Relaxed point defects in Sc2ZrN3 (Immm)

Each is one defect in a periodic cell, named by the atoms that it adds and removes. Nearby atoms may have rearranged, and its site needn't be the most stable one. Unless it was free, the lattice is the bulk crystal's, which may come from another functional.

One interstitial N atom (N37Sc24Zr12), relaxed in r2SCAN with the lattice free:
73
Lattice="0 9.0249 0 -0.0733 -4.5124 -9.6639 -9.6727 4.5125 -0.0734" pbc="T T T"
Zr -9.714 4.507 -9.707
N -9.654 6.758 -9.71
Zr -9.714 9.01 -9.707
N -2.821 2.246 -9.23
N -8.099 -0.006 -8.129
N -4.869 0.008 -8.129
Sc -8.092 2.246 -8.111
Sc -4.845 2.246 -8.126
N -8.099 4.498 -8.129
N -4.869 4.484 -8.129
Sc -8.054 6.758 -8.101
Sc -4.866 6.758 -8.111
Sc -1.636 -2.267 -8.034
N -1.617 -0.055 -8.033
N -1.617 4.547 -8.033
Sc -1.476 2.246 -7.879
Sc -6.469 0.004 -6.527
Sc -3.227 -0.007 -6.467
N -9.695 2.246 -6.496
N -6.46 2.246 -6.504
Sc -9.671 4.476 -6.494
Sc -6.469 4.488 -6.527
Sc -3.227 4.498 -6.467
N -6.469 6.758 -6.504
N -3.254 6.758 -6.468
Sc -9.671 9.041 -6.494
N -3.223 2.246 -6.381
N -9.65 6.758 -6.447
N -4.856 -0.008 -4.892
Zr -8.084 2.246 -4.897
Zr -4.859 2.246 -4.896
N -8.084 4.497 -4.897
N -4.856 4.5 -4.892
Zr -8.084 6.758 -4.897
Zr -4.868 6.758 -4.934
N -8.084 9.02 -4.897
N -1.638 -0.013 -4.828
Zr -1.627 2.246 -4.786
N -1.638 4.505 -4.828
Zr -1.636 6.758 -4.824
N -6.472 2.246 -3.298
N -3.241 2.246 -3.252
Sc -6.496 4.476 -3.299
Sc -3.268 4.506 -3.253
N -6.518 6.758 -3.346
N -3.271 6.758 -3.339
Sc -6.496 9.041 -3.299
Sc -3.268 9.011 -3.253
Sc -0.025 -0.024 -3.193
N -0.025 2.246 -3.216
Sc -0.025 4.516 -3.193
N -0.034 6.758 -3.216
Sc -5.019 6.758 -1.841
Sc -4.859 2.246 -1.686
N -8.068 4.498 -1.664
N -4.878 4.458 -1.686
Sc -8.113 6.758 -1.692
N -8.068 9.019 -1.664
N -4.878 9.059 -1.686
Sc -8.076 11.271 -1.682
Sc -1.628 2.246 -1.608
N -1.625 4.521 -1.591
Sc -1.65 6.758 -1.593
N -1.625 8.996 -1.591
N -3.673 6.758 -0.489
Zr -6.453 4.507 -0.086
N -9.672 6.758 -0.074
N -6.514 6.758 -0.083
Zr -6.453 9.01 -0.086
N -6.422 11.271 -0.055
N -3.211 2.246 -0.028
Zr -3.211 4.54 -0.028
Zr -3.211 8.977 -0.028
